Relaxed structures: Al0.5625Ga0.4375As/In0.1875Ga0.8125P0.6875Sb0.3125 on GaAs(001)

Each layer is strained to the substrate's lattice, and an alloy is one quasirandom cell.

Bulk In0.1875Ga0.8125P0.6875Sb0.3125, strained in its (001) plane (13 Ga, 3 In, 11 P and 5 Sb atoms), relaxed in r2SCAN+rVV10:
32
Lattice="7.9917 0 0 0 7.9917 0 0 0 11.5903" pbc="T T T"
In 0.164 7.839 0.747
Ga 0 4.121 0.848
Ga 3.817 7.972 0.937
Ga 4.015 4.031 1.005
P 1.992 4.03 2.267
P 6.015 4.045 2.291
P 2.032 7.982 2.41
Sb 5.951 7.988 2.351
Ga 2.005 2.035 3.652
Ga 2.022 5.979 3.67
Ga 5.994 2.167 3.762
Ga 5.979 5.862 3.776
P 0.039 2.103 4.999
P 0.024 5.905 4.972
P 3.979 5.978 5.05
P 3.964 2.021 5.09
Ga 0.109 4.021 6.351
Ga 3.877 4.041 6.371
In 7.971 7.982 6.428
Ga 4.002 7.937 6.456
P 1.986 4.126 7.729
P 2.074 7.861 7.845
Sb 5.989 3.998 7.87
P 5.915 7.935 7.94
In 2.042 2.048 9.108
Ga 5.925 1.845 9.311
Ga 1.929 5.935 9.26
Ga 6.099 6.081 9.437
Sb 7.958 2.083 10.841
P 0.067 5.886 10.764
Sb 3.956 5.985 10.907
Sb 3.995 2.013 10.999

A superlattice of the two layers (13 Al, 24 As, 31 Ga, 4 In, 18 P and 6 Sb atoms), relaxed in r2SCAN:
96
Lattice="7.9917 0 0 0 7.9917 0 0 0 34.3929" pbc="T T T"
Al 0.01 0.013 0.623
Al 4 0.021 0.597
Al 0.033 3.999 0.678
Ga 3.968 3.987 0.69
As 2.011 0.017 2.049
As 5.993 0.01 2.04
As 1.995 3.987 2.127
As 5.999 3.991 2.071
Al 2.002 1.986 3.519
Ga 5.993 1.998 3.498
Ga 2.004 6.008 3.499
Ga 5.99 5.997 3.483
As 4.001 1.989 4.938
As 7.99 1.988 4.932
As 4.001 6.004 4.929
As 7.988 6.005 4.919
Ga 7.988 4 6.347
Ga 3.997 3.999 6.354
Al 3.999 7.99 6.367
Al 7.986 7.989 6.36
As 1.993 3.995 7.789
As 5.994 3.993 7.79
As 1.993 7.989 7.784
As 5.995 7.991 7.785
Al 1.989 1.992 9.217
Al 5.994 1.988 9.217
Al 1.989 5.995 9.214
Ga 5.992 5.996 9.214
As 3.994 1.976 10.635
As 3.992 6.01 10.637
As 7.984 1.988 10.656
As 7.985 6 10.653
Ga 4.004 3.995 12.029
Al 7.97 3.997 12.066
Al 3.99 7.988 12.102
Al 7.985 7.987 12.103
As 2.01 3.99 13.431
As 5.964 3.996 13.495
As 1.992 7.985 13.539
As 5.986 7.99 13.544
Al 2.008 2.048 14.904
Ga 2.011 5.931 14.913
Ga 5.96 2.018 14.958
Ga 5.958 5.972 14.959
As 0.015 2.138 16.304
As 0.009 5.861 16.319
As 3.956 2.028 16.39
As 3.961 5.969 16.404
In 0.131 0.01 17.755
Ga 3.874 0.009 17.78
Ga 0.003 3.99 17.911
Ga 3.988 3.99 17.884
P 2.094 0.01 19.314
Sb 5.918 0.022 19.334
P 2.022 3.989 19.255
P 5.968 3.98 19.256
Ga 2.047 2.01 20.643
Ga 2.039 5.987 20.606
Ga 5.97 5.843 20.71
Ga 5.957 2.157 20.786
P 0.027 5.909 21.918
P 0.046 2.093 21.972
P 3.982 5.979 22.028
P 3.957 2.013 22.131
Ga 0.114 4.025 23.324
Ga 3.875 4.051 23.38
In 7.972 7.975 23.418
Ga 4.003 7.926 23.476
P 1.978 4.132 24.737
Sb 5.999 4.006 24.875
P 2.07 7.861 24.862
P 5.921 7.936 24.958
In 2.045 2.055 26.135
Ga 5.929 1.852 26.335
Ga 1.928 5.935 26.282
Ga 6.1 6.083 26.463
P 0.069 5.898 27.793
Sb 7.961 2.084 27.879
Sb 3.953 5.982 27.945
Sb 3.998 2.022 28.047
In 0.177 7.839 29.39
Ga 0.001 4.137 29.471
Ga 3.812 7.97 29.578
Ga 4.024 4.042 29.668
P 1.973 4.041 30.916
P 6.046 4.069 30.951
Sb 5.955 7.969 30.987
P 2.037 7.974 31.078
Ga 1.989 2.053 32.307
Ga 6.033 2.159 32.379
Ga 2.012 5.962 32.365
Ga 5.998 5.876 32.474
P 0.031 2.04 33.71
P 3.993 2.059 33.671
P 3.981 5.949 33.746
P 0.033 5.971 33.742
